Relaxed structures: Fm-3m MgS(100) on Fd-3m MgSc2S4(100)

9 cells of MgS(100) on 2 of MgSc2S4(100), with [01-1] along [001]; the film is strained by −3.2% and −3.2% in the plane and +2.2% along its normal. The learned potential PET-MAD placed the film on the substrate, for up to three pairs of terminations. DFT then relaxed up to 6 Å on each side of the interface, with the rest of the substrate held and the rest of the film rigid, and the same atoms of each slab alone.

The interface (77 Mg, 119 S and 28 Sc atoms), relaxed in r2SCAN+rVV10:
224
Lattice="7.5195 7.5195 0 -7.5195 7.5195 0 0 0 51.2" pbc="T T F"
S -1.888 7.897 6.881
S 5.632 7.897 6.881
S -5.744 9.232 7.616
S 1.776 9.232 7.616
Sc -3.788 7.882 8.171
Sc 3.732 7.882 8.171
Mg -0.104 0.268 8.393
Mg -0.104 7.788 8.393
S -3.85 5.584 9.555
S 3.67 5.584 9.555
Sc 1.825 3.394 9.651
Sc 1.825 10.914 9.651
S 0.04 5.493 9.801
S 0.04 13.012 9.801
S -0.241 2.042 10.123
Sc -1.929 3.922 10.119
S -3.604 9.484 10.128
S 3.916 9.484 10.128
S -0.241 9.561 10.123
Sc -1.929 11.442 10.119
Mg -3.708 7.317 11.372
Mg 3.811 7.317 11.372
S 1.825 3.767 12.344
S 1.825 11.287 12.344
Sc 0.117 5.681 12.49
Sc 0.116 13.201 12.49
Sc 0.025 1.949 12.598
S -1.723 3.899 12.574
S -5.733 7.566 12.647
S 1.787 7.566 12.647
Sc 0.025 9.469 12.598
S -1.723 11.418 12.574
S -1.689 7.513 12.662
S 5.83 7.513 12.662
Mg -3.76 3.76 13.884
Mg 3.76 3.76 13.884
S 0 1.769 15.135
S 0 5.751 15.135
S 0 9.288 15.135
S 0 13.27 15.135
Sc -5.64 7.519 15.213
Sc -1.88 7.519 15.213
Sc 1.88 7.519 15.213
Sc 5.64 7.519 15.213
S -3.76 5.751 15.292
S 3.76 5.751 15.292
S -3.76 9.289 15.292
S 3.76 9.289 15.292
Mg 0 3.76 16.542
Mg 0 11.279 16.542
S -5.529 7.519 17.793
S -1.991 7.519 17.793
S 1.991 7.519 17.793
S 5.529 7.519 17.793
Sc -3.76 5.64 17.872
Sc 3.76 5.64 17.872
Sc -3.76 9.399 17.872
Sc 3.76 9.399 17.872
S -1.991 3.76 17.95
S 1.991 3.76 17.95
S -1.991 11.279 17.95
S 1.991 11.279 17.95
Mg 0 0 19.201
Mg 0 7.52 19.201
S 3.74 5.508 20.439
S -0.041 2.023 20.509
Sc 1.948 3.684 20.533
Sc -1.867 3.873 20.515
S 0.119 5.523 20.531
S -3.753 5.607 20.46
S -3.74 9.454 20.451
S 0.019 9.563 20.481
Sc 1.788 11.455 20.513
S 3.764 9.6 20.618
Sc -1.897 11.295 20.555
S -0.124 13.123 20.663
Mg 3.81 7.432 21.862
Mg -3.718 7.543 22.079
Sc -0.027 1.86 22.96
Sc 0.183 5.74 23.001
Sc -0.015 9.386 22.952
S 1.619 11.342 22.979
S 1.754 3.665 23.091
S -1.583 3.891 23.063
S -1.817 11.167 23.108
S -1.551 7.458 23.214
S -5.891 7.51 23.291
Mg 3.776 10.374 23.299
S 1.89 7.664 23.412
Sc -0.147 13.174 23.446
S 5.582 7.723 23.54
Mg -3.783 10.835 24.661
Sc 3.66 7.732 25.437
S 3.638 10.127 25.593
S 3.463 5.384 25.745
S -3.71 8.692 25.696
S 0.286 12.926 25.75
Sc -5.425 7.053 25.897
S -4.127 5.716 27.816
S -6.583 8.146 27.938
Mg 3.446 10.627 28.005
S 3.478 8.033 28.129
Mg 3.444 5.527 28.231
Mg -3.927 8.24 28.302
Mg 0.851 13.011 28.348
S -1.557 3.097 28.388
S 0.893 5.595 28.378
S -1.482 8.11 28.436
S 0.958 10.543 28.411
Mg 0.961 3.12 28.53
Mg -1.598 5.613 28.49
Mg 5.981 8.095 28.547
S -1.586 13.122 28.545
Mg 0.969 8.075 28.598
S -4.062 10.636 28.576
Mg -1.55 10.623 28.588
Mg -1.581 3.102 30.981
Mg 0.954 5.582 30.99
S -4.08 8.067 31.001
Mg -1.555 8.105 31.015
Mg 0.974 10.609 30.986
S 3.458 10.612 30.997
Mg -1.584 13.104 31.046
S 0.976 13.141 30.994
S 0.932 3.055 31.083
S -1.595 5.6 31.06
S 3.437 5.626 31.105
S 0.979 8.09 31.113
Mg 3.469 8.104 31.118
S 5.985 8.113 31.065
Mg -4.056 10.629 31.072
S -1.534 10.598 31.145
Mg -4.08 5.581 31.168
Mg -6.544 8.091 31.154
S -1.556 3.088 33.718
Mg 0.951 3.088 33.718
S -4.062 5.595 33.718
Mg -1.556 5.595 33.718
S 0.951 5.595 33.718
Mg 3.457 5.595 33.718
S -6.569 8.101 33.718
Mg -4.062 8.101 33.718
S -1.556 8.101 33.718
Mg 0.951 8.101 33.718
S 3.457 8.101 33.718
Mg 5.964 8.101 33.718
S -4.062 10.608 33.718
Mg -1.556 10.608 33.718
S 0.951 10.608 33.718
Mg 3.457 10.608 33.718
S -1.556 13.115 33.718
Mg 0.951 13.115 33.718
Mg -1.556 3.088 36.365
S 0.951 3.088 36.365
Mg -4.062 5.595 36.365
S -1.556 5.595 36.365
Mg 0.951 5.595 36.365
S 3.457 5.595 36.365
Mg -6.569 8.101 36.365
S -4.062 8.101 36.365
Mg -1.556 8.101 36.365
S 0.951 8.101 36.365
Mg 3.457 8.101 36.365
S 5.964 8.101 36.365
Mg -4.062 10.608 36.365
S -1.556 10.608 36.365
Mg 0.951 10.608 36.365
S 3.457 10.608 36.365
Mg -1.556 13.115 36.365
S 0.951 13.115 36.365
S -1.556 3.088 39.013
Mg 0.951 3.088 39.013
S -4.062 5.595 39.013
Mg -1.556 5.595 39.013
S 0.951 5.595 39.013
Mg 3.457 5.595 39.013
S -6.569 8.101 39.013
Mg -4.062 8.101 39.013
S -1.556 8.101 39.013
Mg 0.951 8.101 39.013
S 3.457 8.101 39.013
Mg 5.964 8.101 39.013
S -4.062 10.608 39.013
Mg -1.556 10.608 39.013
S 0.951 10.608 39.013
Mg 3.457 10.608 39.013
S -1.556 13.115 39.013
Mg 0.951 13.115 39.013
S 0.95 3.086 41.625
S -1.556 5.593 41.625
S 3.457 5.593 41.625
S -4.063 8.099 41.625
S 0.95 8.099 41.625
S 5.963 8.099 41.625
S -1.556 10.606 41.625
S 3.457 10.606 41.625
S 0.95 13.112 41.625
Mg -1.557 3.087 41.719
Mg -4.063 5.593 41.719
Mg 0.95 5.593 41.719
Mg -6.57 8.1 41.719
Mg -1.557 8.1 41.719
Mg 3.456 8.1 41.719
Mg -4.063 10.606 41.719
Mg 0.95 10.606 41.719
Mg -1.557 13.113 41.719
Mg 0.95 3.086 44.17
Mg -1.557 5.592 44.17
Mg 3.457 5.592 44.17
Mg -4.063 8.099 44.17
Mg 0.95 8.099 44.17
Mg 5.963 8.099 44.17
Mg -1.556 10.605 44.17
Mg 3.457 10.605 44.17
Mg 0.95 13.112 44.17
S -1.555 3.085 44.373
S -4.062 5.591 44.373
S 0.951 5.591 44.373
S -6.568 8.098 44.373
S -1.555 8.098 44.373
S 3.458 8.098 44.373
S -4.062 10.605 44.373
S 0.952 10.605 44.373
S -1.555 13.111 44.373

The strained slab of Fm-3m MgS(100) alone (63 Mg and 63 S atoms), relaxed in r2SCAN+rVV10:
126
Lattice="7.5195 7.5195 0 -7.5195 7.5195 0 0 0 30.24" pbc="T T F"
S -1.557 3.094 7.102
S -4.064 5.601 7.102
S 0.95 5.601 7.102
S -6.57 8.107 7.102
S -1.557 8.107 7.102
S 3.456 8.107 7.102
S -4.064 10.614 7.102
S 0.949 10.614 7.102
S -1.557 13.12 7.102
Mg 0.949 3.094 7.306
Mg -1.557 5.601 7.306
Mg 3.456 5.601 7.306
Mg -4.064 8.107 7.306
Mg 0.949 8.107 7.306
Mg 5.962 8.107 7.306
Mg -1.557 10.614 7.306
Mg 3.456 10.614 7.306
Mg 0.949 13.12 7.306
Mg -1.557 3.095 9.775
S 0.95 3.095 9.845
Mg -4.063 5.601 9.775
S -1.557 5.601 9.845
Mg 0.95 5.601 9.775
S 3.456 5.601 9.845
Mg -6.57 8.108 9.775
S -4.063 8.108 9.845
Mg -1.557 8.108 9.775
S 0.95 8.108 9.845
Mg 3.456 8.108 9.775
S 5.963 8.108 9.845
Mg -4.063 10.614 9.776
S -1.557 10.614 9.845
Mg 0.95 10.614 9.775
S 3.456 10.614 9.845
Mg -1.557 13.121 9.775
S 0.95 13.121 9.845
S -1.556 3.096 12.473
Mg 0.95 3.096 12.473
S -4.063 5.602 12.473
Mg -1.556 5.602 12.473
S 0.95 5.602 12.473
Mg 3.457 5.602 12.473
S -6.57 8.109 12.473
Mg -4.063 8.109 12.473
S -1.556 8.109 12.473
Mg 0.95 8.109 12.473
S 3.457 8.109 12.473
Mg 5.963 8.109 12.473
S -4.063 10.616 12.473
Mg -1.556 10.616 12.473
S 0.95 10.616 12.473
Mg 3.457 10.616 12.473
S -1.556 13.122 12.473
Mg 0.95 13.122 12.473
Mg -1.556 3.096 15.121
S 0.95 3.096 15.121
Mg -4.063 5.602 15.121
S -1.556 5.602 15.121
Mg 0.95 5.602 15.121
S 3.457 5.602 15.121
Mg -6.57 8.109 15.121
S -4.063 8.109 15.121
Mg -1.556 8.109 15.121
S 0.95 8.109 15.121
Mg 3.457 8.109 15.121
S 5.963 8.109 15.121
Mg -4.063 10.616 15.121
S -1.556 10.616 15.121
Mg 0.95 10.616 15.121
S 3.457 10.616 15.121
Mg -1.556 13.122 15.121
S 0.95 13.122 15.121
S -1.556 3.096 17.768
Mg 0.95 3.096 17.768
S -4.063 5.602 17.768
Mg -1.556 5.602 17.768
S 0.95 5.602 17.768
Mg 3.457 5.602 17.768
S -6.57 8.109 17.768
Mg -4.063 8.109 17.768
S -1.556 8.109 17.768
Mg 0.95 8.109 17.768
S 3.457 8.109 17.768
Mg 5.963 8.109 17.768
S -4.063 10.616 17.768
Mg -1.556 10.616 17.768
S 0.95 10.616 17.768
Mg 3.457 10.616 17.768
S -1.556 13.122 17.768
Mg 0.95 13.122 17.768
S 0.95 3.094 20.381
S -1.557 5.6 20.381
S 3.456 5.6 20.381
S -4.063 8.107 20.381
S 0.95 8.107 20.381
S 5.963 8.107 20.381
S -1.557 10.613 20.381
S 3.456 10.613 20.381
S 0.95 13.12 20.381
Mg -1.557 3.094 20.475
Mg -4.064 5.601 20.475
Mg 0.949 5.601 20.475
Mg -6.57 8.107 20.475
Mg -1.557 8.107 20.475
Mg 3.456 8.107 20.475
Mg -4.064 10.614 20.475
Mg 0.949 10.614 20.475
Mg -1.557 13.12 20.475
Mg 0.949 3.093 22.926
Mg -1.557 5.6 22.926
Mg 3.456 5.6 22.926
Mg -4.064 8.106 22.926
Mg 0.95 8.106 22.926
Mg 5.963 8.106 22.926
Mg -1.557 10.613 22.926
Mg 3.456 10.613 22.926
Mg 0.95 13.119 22.926
S -1.556 3.092 23.129
S -4.062 5.599 23.129
S 0.951 5.599 23.129
S -6.569 8.105 23.129
S -1.556 8.105 23.129
S 3.457 8.105 23.129
S -4.062 10.612 23.129
S 0.951 10.612 23.129
S -1.556 13.118 23.129
